Relaxed point defects in ZrSi2O6 (P-31m)

Each is one defect in a periodic cell, named by the atoms that it adds and removes. Nearby atoms may have rearranged, and its site needn't be the most stable one. Unless it was free, the lattice is the bulk crystal's, which may come from another functional.

O in place of one Zr atom (O73Si24Zr11, charge -3, atomic moments summing to 0.9 μB), loosely relaxed in r2SCAN:
108
Lattice="9.2842 0 -4.547 -4.6421 8.0403 -4.547 4.6421 8.0403 4.547" pbc="T T T"
Si 4.696 5.318 -6.761
Si 2.258 6.73 -6.763
O 7.793 2.564 -5.893
O 3.173 5.497 -5.854
O 5.474 6.609 -5.859
O -1.677 8.03 -5.888
O 2.983 8.049 -5.861
O 5.469 9.479 -5.865
O 5.294 4.008 -5.806
O 7.793 5.472 -5.83
O 0.822 6.591 -5.809
O 7.624 8.046 -5.773
O 0.842 9.487 -5.829
O 3.154 10.63 -5.772
O 7.791 10.608 -5.833
O 5.287 12.052 -5.831
O 7.803 13.513 -5.829
Zr 4.651 8.058 -4.556
Zr 6.969 12.075 -4.565
Zr 7.064 3.895 -4.526
Zr 2.319 4.019 -4.54
Zr -0.151 8.068 -4.527
O 8.935 15.475 -4.023
O 8.333 1.661 -3.25
O 6.133 5.453 -3.261
O 3.8 6.581 -3.272
O 1.662 8.038 -3.265
O 6.321 8.037 -3.254
O 3.801 9.491 -3.252
O 8.435 9.5 -3.253
O 6.118 10.597 -3.26
O 4.014 12.055 -3.256
O 6.052 2.577 -3.239
O 3.982 4.023 -3.243
O 8.679 4.09 -3.235
O 1.492 5.458 -3.243
O -0.798 6.532 -3.24
O 8.446 6.599 -3.241
O -2.743 8.045 -3.245
O -0.803 9.555 -3.234
O 1.489 10.611 -3.244
O 8.661 12.057 -3.232
O 6.115 13.527 -3.231
O 8.389 14.53 -3.221
Si 6.986 1.373 -2.287
Si 4.621 2.668 -2.259
Si 9.263 2.667 -2.297
Si -0.003 5.337 -2.26
Si 4.647 5.357 -2.288
Si 9.296 5.379 -2.257
Si -2.307 6.736 -2.285
Si 2.316 6.703 -2.288
Si 6.962 6.689 -2.283
Si -2.328 9.356 -2.297
Si 2.311 9.375 -2.283
Si 6.962 9.377 -2.271
Si 0.008 10.739 -2.258
Si 4.639 10.719 -2.271
Si 9.287 10.715 -2.277
Si 0.026 13.431 -2.25
Si 4.636 13.399 -2.278
Si 11.621 6.738 -2.249
O 0.886 1.537 -1.361
O 12.109 8.048 -1.36
O 0.918 14.506 -1.36
O 3.179 2.566 -1.287
O 0.628 4.039 -1.286
O 5.27 4.021 -1.295
O 3.165 5.484 -1.301
O 7.802 5.48 -1.296
O 0.845 6.578 -1.298
O 5.481 6.585 -1.32
O 10.098 6.569 -1.286
O 2.958 8.04 -1.318
O 7.604 8.04 -1.3
O 0.842 9.495 -1.298
O 5.479 9.493 -1.308
O 10.092 9.517 -1.306
O 3.158 10.611 -1.303
O 7.795 10.611 -1.304
O 0.635 12.026 -1.286
O 5.289 12.056 -1.303
O 3.198 13.497 -1.307
Zr 2.307 3.997 0.013
Zr 6.954 4.02 -0.002
Zr 0.005 8.033 -0.003
Zr 4.634 8.024 0.024
Zr 9.324 8.054 0.007
Zr 2.31 12.107 0.005
O 6.136 5.451 1.213
O 1.655 8.038 1.215
O 6.139 10.633 1.218
O 1.492 2.588 1.312
O 4.003 4.038 1.311
O 1.497 5.483 1.314
O 3.801 6.582 1.285
O 8.444 6.582 1.288
O 6.317 8.035 1.256
O 10.95 8.042 1.327
O 3.802 9.485 1.255
O 8.425 9.489 1.299
O 1.479 10.603 1.288
O 4.007 12.041 1.295
O 1.489 13.5 1.331
Si 6.924 6.685 2.267
Si 2.329 9.338 2.267
Si 6.91 9.377 2.284
Si 4.667 10.674 2.281

O in place of one Si atom (O73Si23Zr12, charge +2, atomic moments summing to 1.7 μB), loosely relaxed in r2SCAN:
108
Lattice="9.2842 0 -4.547 -4.6421 8.0403 -4.547 4.6421 8.0403 4.547" pbc="T T T"
Si 4.644 5.36 -6.818
Si 6.956 6.678 -6.79
Si 6.985 9.362 -6.774
O 4.218 10.438 -6.789
O 0.843 6.568 -5.87
O 2.917 8.033 -5.87
O 3.133 10.505 -5.895
O 7.841 10.609 -5.857
O 7.8 2.57 -5.821
O 5.266 4.015 -5.846
O 3.164 5.472 -5.844
O 7.795 5.453 -5.838
O 5.482 6.564 -5.829
O 7.636 8.02 -5.827
O -1.69 8.054 -5.825
O 0.784 9.494 -5.81
O 7.829 13.534 -5.819
O 5.639 9.41 -5.689
O 5.314 12.301 -5.741
Zr 6.904 4.015 -4.563
Zr -0.004 7.939 -4.54
Zr 4.6 7.988 -4.527
Zr 7.033 12.004 -4.528
O 8.659 4.21 -3.406
O 1.465 5.489 -3.257
O 6.102 5.491 -3.265
O 8.441 6.63 -3.267
O 1.678 8.046 -3.268
O 6.295 8.05 -3.257
O -0.848 9.488 -3.264
O 3.801 9.493 -3.273
O 8.432 9.506 -3.261
O 1.5 10.625 -3.295
O 3.982 12.051 -3.268
O 8.663 12.064 -3.25
O 6.132 13.477 -3.259
O 8.444 14.632 -3.254
O 8.347 1.487 -3.19
O 6.093 2.537 -3.224
O 3.997 4.029 -3.25
O -0.859 6.574 -3.23
O 3.783 6.574 -3.246
O -2.973 8.038 -3.204
O 6.118 10.617 -3.245
Si 6.77 1.233 -2.275
Si 2.301 1.358 -2.252
Si -0.008 2.68 -2.263
Si -0.008 5.345 -2.262
Si 4.639 5.367 -2.274
Si 9.279 5.397 -2.32
Si 2.307 6.708 -2.274
Si 6.937 6.71 -2.305
Si 2.322 9.392 -2.308
Si 6.945 9.387 -2.288
Si 0.017 10.747 -2.316
Si 4.635 10.718 -2.286
Si 9.282 10.711 -2.272
Si 4.644 13.379 -2.297
Si 6.964 14.691 -2.305
Si 4.596 2.71 -2.242
Si 11.635 6.711 -2.233
Si 11.613 9.384 -2.24
O 0.82 1.448 -1.281
O 3.128 2.598 -1.289
O 0.646 4.016 -1.308
O 5.286 4.022 -1.293
O 3.171 5.497 -1.296
O 7.792 5.476 -1.344
O 0.838 6.574 -1.288
O 5.479 6.581 -1.292
O 10.111 6.59 -1.284
O 2.942 8.05 -1.301
O 7.583 8.036 -1.319
O 12.27 8.055 -1.253
O 0.838 9.516 -1.341
O 5.474 9.498 -1.301
O 10.126 9.498 -1.279
O 3.157 10.601 -1.314
O 7.805 10.591 -1.292
O 0.652 12.072 -1.317
O 5.264 12.055 -1.3
O 3.17 13.531 -1.304
O 0.87 14.609 -1.298
Zr 0.111 15.97 -0.056
Zr 2.296 4.114 -0.018
Zr 0.066 8.083 0
Zr 4.629 8.066 0.001
Zr 9.191 8.094 -0.01
Zr 2.332 12.042 -0.001
Zr 6.937 12.048 0
Zr 6.921 4.179 0.054
O 1.703 2.479 1.188
O 4.024 4.04 1.272
O 1.505 5.518 1.31
O 6.119 5.516 1.298
O 3.816 6.598 1.316
O 8.447 6.574 1.276
O 1.694 8.037 1.341
O 6.338 8.046 1.301
O 10.934 7.998 1.261
O 3.794 9.5 1.313
O 8.429 9.511 1.321
O 1.476 10.591 1.301
O 6.107 10.597 1.298
O 3.996 12.057 1.297
O 1.472 13.521 1.291
Si 4.623 5.354 2.273
Si 6.997 6.725 2.273

O in place of one Si atom (O73Si23Zr12, charge -2), loosely relaxed in r2SCAN:
108
Lattice="9.2842 0 -4.547 -4.6421 8.0403 -4.547 4.6421 8.0403 4.547" pbc="T T T"
Si 6.962 6.691 -6.809
O 4.641 10.214 -6.801
Si 2.228 9.389 -6.685
O 5.52 9.395 -5.987
O 0.847 6.565 -5.853
O 5.474 6.605 -5.854
O -1.696 8.043 -5.858
O 7.588 8.059 -5.87
O 0.678 9.421 -5.862
O 7.822 10.583 -5.893
O 7.813 2.549 -5.837
O 5.274 4.041 -5.841
O 3.162 5.487 -5.839
O 7.796 5.491 -5.84
O 2.916 8.015 -5.78
O 7.816 13.548 -5.845
O 5.342 12.255 -5.724
O 2.771 10.534 -5.586
Zr 6.894 12.031 -4.624
Zr 2.329 4.024 -4.548
Zr 7.032 3.99 -4.47
Zr 0.002 7.98 -4.548
Zr 4.591 7.988 -4.504
Zr 9.263 8.042 -4.532
O 8.583 4.212 -3.368
O 4.003 4.042 -3.28
O 1.472 5.487 -3.254
O 3.796 6.59 -3.259
O -2.915 8.009 -3.315
O 6.312 8.061 -3.257
O 8.445 9.521 -3.25
O 6.11 10.588 -3.258
O 8.651 12.081 -3.253
O 6.13 13.531 -3.253
O 6.101 2.541 -3.207
O 6.109 5.505 -3.247
O -0.848 6.561 -3.245
O 8.444 6.672 -3.238
O 1.696 8.041 -3.236
O -0.683 9.42 -3.236
O 3.818 9.481 -3.224
O 1.511 10.625 -3.188
O 4.014 12.057 -3.224
O 8.453 14.646 -3.242
O 8.415 1.367 -3.102
Si -2.23 9.387 -2.413
Si 4.598 2.691 -2.283
Si 9.283 5.301 -2.273
Si -0.013 5.353 -2.261
Si 4.645 5.358 -2.26
Si 2.313 6.701 -2.255
Si 6.972 6.716 -2.279
Si 11.595 6.717 -2.268
Si 2.322 9.39 -2.255
Si 6.964 9.396 -2.274
Si 11.6 9.395 -2.273
Si 0.043 10.731 -2.266
Si 4.649 10.723 -2.265
Si 9.284 10.764 -2.273
Si 4.653 13.394 -2.288
Si 9.284 13.388 -2.274
Si 6.967 14.733 -2.287
O 3.127 2.587 -1.362
O 0.823 1.443 -1.324
O 0.626 4.017 -1.323
O 5.237 4.025 -1.3
O 3.176 5.509 -1.317
O 7.804 5.518 -1.308
O 0.836 6.583 -1.289
O 5.484 6.604 -1.296
O 10.122 6.674 -1.312
O 2.964 8.044 -1.287
O 7.592 8.07 -1.29
O 12.256 8.062 -1.29
O 5.489 9.504 -1.286
O 10.122 9.522 -1.294
O 3.185 10.607 -1.273
O 7.794 10.624 -1.304
O 0.636 12.083 -1.268
O 5.295 12.063 -1.292
O 3.169 13.529 -1.29
O 0.842 14.635 -1.286
O 0.87 9.512 -1.248
Zr 2.278 4.019 0.03
Zr 6.998 4.024 -0.028
Zr 4.642 8.039 0.001
Zr 9.302 8.041 -0.016
Zr 2.31 12.064 0.001
Zr 0.051 16.037 -0.041
O 1.852 2.482 1.035
O 8.413 9.51 1.249
O 4.042 4.024 1.299
O 1.479 5.514 1.311
O 6.104 5.511 1.322
O 3.796 6.602 1.294
O 8.444 6.582 1.287
O 6.319 8.044 1.287
O 1.689 8.069 1.29
O 10.984 8.059 1.319
O 3.793 9.502 1.287
O 1.487 10.622 1.302
O 6.096 10.604 1.268
O 3.988 12.061 1.291
O 1.481 13.522 1.294
Si 4.634 5.36 2.262
Si 6.97 6.702 2.259
Si 6.959 9.39 2.255
Si 4.634 10.722 2.263

O in place of one Si atom (O73Si23Zr12, charge -4), loosely relaxed in r2SCAN:
108
Lattice="9.2842 0 -4.547 -4.6421 8.0403 -4.547 4.6421 8.0403 4.547" pbc="T T T"
O 7.807 2.567 -5.899
O 5.278 4.048 -5.862
O 7.8 5.467 -5.88
O 0.82 6.539 -5.858
O 5.495 6.613 -5.869
O -1.696 8.044 -5.85
O 2.857 8.025 -5.86
O 7.774 7.988 -5.922
O 0.699 9.442 -5.905
O 7.805 13.524 -5.855
O 3.158 5.491 -5.845
O 2.756 10.621 -5.787
O 5.351 12.292 -5.737
O 4.685 9.827 -5.61
O 6.063 9.348 -5.494
Zr 0.064 8.023 -4.589
Zr 4.625 8.096 -4.598
Zr 6.871 11.962 -4.643
Zr 9.259 0.134 -4.48
Zr 7.064 3.962 -4.48
O 8.235 1.34 -3.408
O 8.606 4.219 -3.378
O 6.025 2.546 -3.296
O 3.968 4.039 -3.28
O 1.473 5.481 -3.268
O 6.109 5.486 -3.26
O -0.842 6.556 -3.302
O 8.444 6.678 -3.255
O -0.716 9.469 -3.295
O 8.427 9.528 -3.262
O 8.65 12.085 -3.267
O 6.12 13.494 -3.254
O 8.436 14.643 -3.251
O 3.784 6.595 -3.246
O 1.696 8.037 -3.234
O 6.309 8.049 -3.224
O -2.933 8.056 -3.221
O 3.797 9.479 -3.162
O 1.526 10.613 -3.241
O 6.1 10.607 -3.193
O 4 12.044 -3.232
Si -2.206 9.407 -2.364
Si 6.943 1.358 -2.312
Si 4.592 2.692 -2.291
Si 9.285 5.321 -2.288
Si -0.011 5.363 -2.293
Si 4.622 5.367 -2.283
Si -2.299 6.699 -2.281
Si 2.332 6.688 -2.26
Si 6.958 6.716 -2.303
Si 11.605 6.718 -2.259
Si 6.951 9.386 -2.266
Si 0.072 10.754 -2.323
Si 9.282 10.768 -2.287
Si 4.634 13.387 -2.305
Si 9.282 13.41 -2.288
Si 6.942 14.729 -2.31
Si 2.333 9.382 -2.248
Si 4.63 10.717 -2.24
O -1.349 10.628 -1.371
O 0.832 1.48 -1.335
O 3.119 2.586 -1.334
O 0.62 4.021 -1.341
O 5.231 4.028 -1.324
O 3.157 5.482 -1.301
O 7.803 5.526 -1.326
O 0.843 6.571 -1.307
O 5.48 6.585 -1.301
O 10.111 6.689 -1.333
O 2.95 8.034 -1.263
O 7.58 8.064 -1.288
O 12.243 8.06 -1.319
O 0.88 9.519 -1.292
O 5.479 9.501 -1.255
O 10.119 9.525 -1.324
O 3.162 10.621 -1.255
O 7.801 10.62 -1.299
O 0.676 12.089 -1.319
O 5.269 12.063 -1.281
O 3.155 13.518 -1.31
O 0.831 14.64 -1.299
Zr 7.01 4.009 -0.079
Zr 4.647 8.004 -0.003
Zr 9.279 8.049 -0.022
Zr 0.008 8.052 -0.001
Zr 2.294 12.1 -0.01
Zr 6.967 12.079 -0.019
Zr 2.221 3.964 0.069
O 1.681 2.505 1.209
O 4.036 4.044 1.263
O 1.487 5.522 1.296
O 6.101 5.516 1.285
O 3.79 6.604 1.29
O 8.423 6.578 1.281
O 10.865 7.994 1.288
O 1.699 8.064 1.273
O 6.311 8.055 1.288
O 3.804 9.495 1.263
O 8.384 9.514 1.257
O 1.48 10.615 1.27
O 6.105 10.618 1.259
O 3.997 12.062 1.257
O 1.479 13.541 1.276
Si 4.635 10.728 2.227
Si 4.642 5.388 2.268
Si 6.936 6.703 2.274
Si 2.318 9.388 2.25
Si 6.95 9.389 2.262

O in place of one Si atom (O73Si23Zr12, charge -6), loosely relaxed in r2SCAN:
108
Lattice="9.2842 0 -4.547 -4.6421 8.0403 -4.547 4.6421 8.0403 4.547" pbc="T T T"
Si 4.66 5.343 -6.785
Si 6.975 6.665 -6.754
Si 2.333 9.325 -6.793
Si 6.95 9.373 -6.815
O 7.849 2.582 -5.871
O 3.154 5.427 -5.865
O 7.829 5.429 -5.853
O 2.918 7.9 -5.87
O 7.828 10.594 -5.871
O 5.299 4.019 -5.798
O 0.84 6.512 -5.801
O 5.477 6.587 -5.823
O -1.723 8.024 -5.81
O 7.704 7.979 -5.823
O 0.723 9.415 -5.842
O 5.346 12.28 -5.778
O 7.851 13.516 -5.828
O 5.659 9.353 -5.729
O 2.998 10.221 -5.504
Zr 0.007 8.017 -4.552
Zr 4.565 8.244 -4.635
Zr 6.901 12.04 -4.636
Zr 9.314 0.151 -4.455
Zr 2.375 4.025 -4.544
Zr 9.305 7.994 -4.513
Zr 7.2 3.954 -4.297
O 9.254 4.168 -4.018
O 8.291 1.329 -3.336
O 4.004 4.01 -3.26
O 1.474 5.517 -3.333
O -0.847 6.557 -3.252
O 3.787 6.587 -3.258
O 6.334 8.051 -3.261
O 8.461 9.509 -3.272
O 6.094 10.613 -3.25
O 8.694 12.054 -3.252
O 8.451 14.598 -3.263
O 6.089 2.504 -3.2
O 6.092 5.544 -3.216
O 8.465 6.503 -3.162
O -2.919 7.977 -3.202
O 1.695 8.042 -3.232
O -0.753 9.405 -3.216
O 1.488 10.597 -3.222
O 3.996 12.042 -3.204
O 6.1 13.465 -3.228
O 3.802 9.49 -3.139
O 3.803 14.593 -3.095
Si 9.264 4.995 -2.547
Si 4.615 2.649 -2.263
O 7.813 4.125 -2.338
Si -0.009 5.336 -2.345
Si 4.624 5.373 -2.274
Si 2.344 6.682 -2.282
Si 6.947 9.415 -2.328
Si 0.005 10.718 -2.335
Si 6.943 14.692 -2.326
Si 6.961 6.743 -2.209
Si 11.642 6.732 -2.195
Si 2.295 9.396 -2.247
Si 11.601 9.391 -2.215
Si 4.618 10.721 -2.224
Si 9.312 10.74 -2.221
Si 4.63 13.358 -2.211
Si 2.283 14.684 -2.233
O 0.75 3.983 -1.606
O 0.844 1.47 -1.381
O 3.122 2.564 -1.345
O 5.272 4.01 -1.298
O 3.146 5.46 -1.315
O 0.85 6.534 -1.308
O 5.416 6.636 -1.287
O 2.937 8.033 -1.26
O 12.349 8.087 -1.31
O 7.562 8.178 -1.336
O 5.47 9.504 -1.294
O 10.121 9.498 -1.268
O 7.787 10.643 -1.331
O 0.616 12.031 -1.307
O 5.288 12.03 -1.264
O 0.838 14.589 -1.276
O 10.302 6.772 -1.162
O 0.841 9.479 -1.249
O 3.141 10.612 -1.24
O 3.149 13.467 -1.223
O 7.771 5.912 -0.903
Zr 7.173 3.994 -0.281
Zr 2.058 3.955 0.045
Zr 9.155 7.809 -0.037
Zr 4.642 8.032 0.005
Zr 2.203 12.062 0.012
O 1.705 2.405 1.146
O 6.112 10.525 1.159
O 3.959 12.047 1.196
O 3.972 4.012 1.282
O 6.129 5.444 1.313
O 3.822 6.608 1.305
O 6.348 7.994 1.283
O 10.87 7.972 1.329
O 1.696 8.065 1.329
O 3.777 9.493 1.259
O 8.425 9.476 1.275
O 1.495 10.596 1.327
O 1.496 13.504 1.331
O 1.557 5.564 1.38
Si 4.653 5.34 2.232
Si 6.977 9.363 2.239
Si 4.639 10.706 2.156

O in place of one Si atom (O73Si23Zr12, charge +1, atomic moments summing to 0.9 μB), loosely relaxed in r2SCAN:
108
Lattice="9.2842 0 -4.547 -4.6421 8.0403 -4.547 4.6421 8.0403 4.547" pbc="T T T"
Si 6.951 6.696 -6.8
O 4.206 10.467 -6.816
O 5.255 4.024 -5.856
O 3.16 5.473 -5.85
O 0.838 6.571 -5.863
O 2.916 8.03 -5.86
O 3.118 10.505 -5.887
O 7.859 10.6 -5.856
O 7.794 2.581 -5.828
O 7.784 5.463 -5.844
O 5.475 6.568 -5.844
O -1.691 8.049 -5.825
O 7.621 8.034 -5.839
O 0.791 9.492 -5.814
O 5.345 12.225 -5.799
O 7.824 13.541 -5.822
O 5.645 9.374 -5.705
Zr 6.895 4.017 -4.56
Zr 6.97 11.998 -4.57
Zr -0.005 7.977 -4.517
Zr 4.598 7.982 -4.531
O 8.619 4.232 -3.39
O 6.099 5.483 -3.25
O 8.439 6.616 -3.258
O 1.694 8.035 -3.256
O 6.298 8.038 -3.251
O -0.787 9.465 -3.251
O 3.81 9.484 -3.267
O 8.433 9.497 -3.258
O 1.518 10.62 -3.283
O 4 12.051 -3.278
O 8.651 12.067 -3.263
O 6.129 13.485 -3.262
O 8.436 14.638 -3.257
O 8.336 1.469 -3.203
O 6.09 2.536 -3.234
O 3.995 4.024 -3.245
O 1.466 5.479 -3.25
O -0.859 6.575 -3.239
O 3.786 6.562 -3.237
O -2.958 8.055 -3.238
O 6.119 10.604 -3.243
Si 6.785 1.24 -2.274
Si 2.31 1.356 -2.255
Si -0.009 2.686 -2.264
Si -0.013 5.353 -2.263
Si 4.631 5.359 -2.255
Si 9.307 5.382 -2.283
Si 2.313 6.69 -2.257
Si 6.948 6.699 -2.295
Si -2.298 9.402 -2.275
Si 2.334 9.383 -2.296
Si 6.948 9.379 -2.284
Si 11.61 9.394 -2.252
Si 0.028 10.728 -2.306
Si 4.641 10.715 -2.284
Si 9.271 10.723 -2.285
Si 4.648 13.388 -2.293
Si 9.278 13.398 -2.29
Si 6.955 14.697 -2.3
Si 4.598 2.699 -2.249
Si 11.623 6.726 -2.242
O 0.827 1.461 -1.274
O 3.136 2.588 -1.287
O 0.631 4.022 -1.305
O 5.287 4.01 -1.29
O 3.166 5.48 -1.282
O 7.815 5.476 -1.312
O 0.831 6.581 -1.288
O 5.488 6.575 -1.281
O 10.121 6.649 -1.295
O 2.957 8.041 -1.297
O 7.582 8.035 -1.309
O 12.273 8.069 -1.264
O 0.867 9.514 -1.314
O 5.478 9.496 -1.296
O 10.125 9.514 -1.289
O 3.17 10.604 -1.309
O 7.796 10.596 -1.297
O 0.659 12.072 -1.316
O 5.272 12.056 -1.304
O 3.168 13.523 -1.309
O 0.867 14.61 -1.299
Zr 2.259 4.045 0.032
Zr 6.919 4.157 0.049
Zr 0.041 8.07 -0.002
Zr 4.628 8.059 0.004
Zr 9.222 8.072 -0.028
Zr 2.328 12.044 -0.005
Zr 6.944 12.054 0.001
Zr 0.095 15.982 -0.049
O 1.647 2.549 1.251
O 4.032 4.03 1.275
O 1.5 5.533 1.31
O 6.12 5.511 1.298
O 3.819 6.601 1.317
O 8.443 6.575 1.276
O 6.33 8.046 1.308
O 10.934 8.004 1.266
O 1.704 8.06 1.315
O 3.801 9.508 1.308
O 8.428 9.505 1.314
O 1.476 10.606 1.298
O 6.11 10.602 1.302
O 3.995 12.061 1.295
O 1.473 13.53 1.28
Si 4.616 5.348 2.273
Si 6.998 6.724 2.273

O in place of one Si atom (O73Si23Zr12, charge -1, atomic moments summing to 0.9 μB), loosely relaxed in r2SCAN:
108
Lattice="9.2842 0 -4.547 -4.6421 8.0403 -4.547 4.6421 8.0403 4.547" pbc="T T T"
Si 6.955 6.692 -6.805
O 4.638 10.246 -6.815
Si 2.227 9.376 -6.703
O 5.476 9.431 -5.967
O 0.848 6.574 -5.855
O 5.471 6.605 -5.852
O -1.692 8.037 -5.852
O 7.57 8.07 -5.861
O 7.811 10.584 -5.895
O 7.812 2.556 -5.837
O 5.273 4.042 -5.842
O 3.163 5.491 -5.834
O 7.793 5.495 -5.842
O 2.927 8.02 -5.797
O 0.726 9.45 -5.828
O 7.825 13.552 -5.847
O 5.339 12.261 -5.725
O 2.894 10.519 -5.641
Zr 6.895 12.038 -4.619
Zr 2.33 4.02 -4.545
Zr 7.029 3.998 -4.476
Zr 4.574 7.938 -4.48
Zr 0.002 7.967 -4.546
Zr 9.272 8.052 -4.522
O 8.584 4.22 -3.369
O 4.004 4.034 -3.256
O -2.93 8.019 -3.296
O 6.304 8.065 -3.258
O -0.723 9.443 -3.261
O 6.11 10.593 -3.259
O 8.651 12.082 -3.254
O 6.132 13.531 -3.251
O 6.111 2.54 -3.203
O 1.468 5.483 -3.246
O 6.102 5.509 -3.244
O -0.851 6.573 -3.241
O 3.779 6.571 -3.241
O 8.441 6.677 -3.235
O 1.691 8.036 -3.239
O 3.819 9.472 -3.229
O 8.443 9.52 -3.249
O 1.509 10.621 -3.224
O 4.013 12.055 -3.233
O 8.452 14.645 -3.244
O 8.444 1.388 -3.126
Si -2.231 9.379 -2.395
Si 4.606 2.689 -2.266
Si 9.283 5.313 -2.273
Si -0.02 5.354 -2.261
Si 6.965 6.721 -2.28
Si 11.603 6.722 -2.266
Si 2.322 9.387 -2.266
Si 6.962 9.4 -2.276
Si 11.603 9.4 -2.27
Si 0.035 10.73 -2.282
Si 4.648 10.719 -2.268
Si 9.284 10.765 -2.273
Si 4.659 13.394 -2.287
Si 9.283 13.385 -2.274
Si 6.97 14.731 -2.289
Si 4.649 5.349 -2.244
Si 2.3 6.696 -2.242
O 0.822 1.436 -1.316
O 3.131 2.584 -1.327
O 0.625 4.016 -1.316
O 5.266 4.019 -1.285
O 3.169 5.491 -1.296
O 7.796 5.516 -1.304
O 0.829 6.581 -1.281
O 5.476 6.603 -1.293
O 10.124 6.679 -1.312
O 2.956 8.039 -1.286
O 7.587 8.07 -1.29
O 12.263 8.066 -1.289
O 0.86 9.512 -1.277
O 5.488 9.508 -1.287
O 10.124 9.524 -1.295
O 3.177 10.606 -1.285
O 7.795 10.623 -1.3
O 0.638 12.075 -1.293
O 5.294 12.063 -1.293
O 3.174 13.526 -1.299
O 0.859 14.613 -1.309
Zr 0.07 15.98 -0.067
Zr 2.262 4.038 0.022
Zr 7.013 4.042 -0.017
Zr 4.642 8.053 0.001
Zr 9.293 8.053 -0.026
Zr 2.309 12.059 -0.002
O 1.752 2.475 1.087
O 4.02 4.018 1.284
O 1.486 5.515 1.309
O 6.116 5.491 1.298
O 3.804 6.6 1.291
O 8.452 6.577 1.279
O 6.327 8.038 1.288
O 1.694 8.07 1.291
O 10.993 8.067 1.314
O 3.794 9.505 1.288
O 8.425 9.508 1.28
O 1.485 10.62 1.298
O 6.104 10.602 1.281
O 3.988 12.063 1.292
O 1.478 13.53 1.288
Si 4.631 5.349 2.244
Si 6.985 6.697 2.244
Si 6.96 9.388 2.267
Si 4.634 10.719 2.266

O in place of one Si atom (O73Si23Zr12, charge -3, atomic moments summing to 0.9 μB), loosely relaxed in r2SCAN:
108
Lattice="9.2842 0 -4.547 -4.6421 8.0403 -4.547 4.6421 8.0403 4.547" pbc="T T T"
O 7.81 2.566 -5.884
O 5.276 4.051 -5.852
O 7.803 5.481 -5.872
O 0.825 6.54 -5.855
O 5.489 6.622 -5.859
O 7.744 8.017 -5.92
O 0.703 9.442 -5.9
O 7.809 13.542 -5.855
O 3.161 5.499 -5.836
O -1.694 8.046 -5.848
O 2.862 8.025 -5.84
O 4.697 9.779 -5.846
O 2.77 10.623 -5.763
O 5.351 12.265 -5.72
O 5.942 9.288 -5.574
Zr 0.057 8.007 -4.592
Zr 6.907 12.04 -4.628
Zr 9.26 0.126 -4.489
Zr 7.067 3.973 -4.474
Zr 4.56 7.997 -4.539
O 8.609 4.214 -3.37
O 8.255 1.322 -3.347
O 6.034 2.552 -3.284
O 3.97 4.043 -3.272
O 1.478 5.486 -3.264
O -0.837 6.564 -3.293
O 8.44 6.677 -3.256
O -0.693 9.474 -3.299
O 8.434 9.523 -3.263
O 8.657 12.086 -3.26
O 6.12 13.505 -3.252
O 6.106 5.485 -3.25
O 3.79 6.586 -3.242
O 1.706 8.04 -3.242
O 6.297 8.047 -3.244
O -2.927 8.056 -3.232
O 3.812 9.488 -3.219
O 1.527 10.624 -3.232
O 6.109 10.604 -3.243
O 4.002 12.051 -3.239
O 8.437 14.641 -3.247
Si -2.162 9.403 -2.401
Si 6.914 1.364 -2.295
Si 4.588 2.691 -2.288
Si 9.289 5.308 -2.275
Si -0.009 5.363 -2.29
Si 4.628 5.353 -2.258
Si -2.298 6.699 -2.28
Si 6.961 6.717 -2.3
Si 11.603 6.727 -2.267
Si 2.332 9.391 -2.26
Si 6.953 9.389 -2.285
Si 4.644 10.726 -2.262
Si 0.072 10.759 -2.301
Si 9.285 10.768 -2.28
Si 4.63 13.39 -2.3
Si 9.284 13.406 -2.284
Si 6.945 14.732 -2.306
Si 2.32 6.69 -2.247
O -1.386 10.608 -1.357
O 0.832 1.479 -1.331
O 3.117 2.584 -1.334
O 0.622 4.024 -1.337
O 5.229 4.021 -1.31
O 3.158 5.49 -1.298
O 7.806 5.527 -1.32
O 0.84 6.58 -1.303
O 5.479 6.588 -1.297
O 10.116 6.68 -1.327
O 2.963 8.044 -1.283
O 7.575 8.068 -1.298
O 12.241 8.066 -1.312
O 0.882 9.523 -1.286
O 5.481 9.506 -1.286
O 10.117 9.524 -1.316
O 3.176 10.616 -1.278
O 7.794 10.624 -1.311
O 0.661 12.092 -1.3
O 5.28 12.062 -1.295
O 3.156 13.518 -1.303
O 0.83 14.647 -1.294
Zr 7 4.023 -0.067
Zr 0.01 8.047 0.011
Zr 4.653 8.022 0.001
Zr 9.274 8.044 -0.023
Zr 2.299 12.088 -0.007
Zr 6.969 12.067 -0.016
Zr 2.224 3.963 0.07
O 1.692 2.495 1.203
O 4.031 4.043 1.282
O 1.488 5.516 1.303
O 6.102 5.514 1.296
O 3.792 6.612 1.287
O 8.423 6.579 1.286
O 10.867 7.999 1.297
O 1.698 8.069 1.274
O 6.314 8.054 1.289
O 3.8 9.502 1.268
O 8.387 9.516 1.256
O 1.482 10.62 1.279
O 6.101 10.615 1.258
O 3.996 12.066 1.263
O 1.482 13.541 1.284
Si 4.635 10.73 2.234
Si 4.644 5.394 2.267
Si 6.938 6.705 2.28
Si 2.317 9.394 2.259
Si 6.95 9.39 2.261
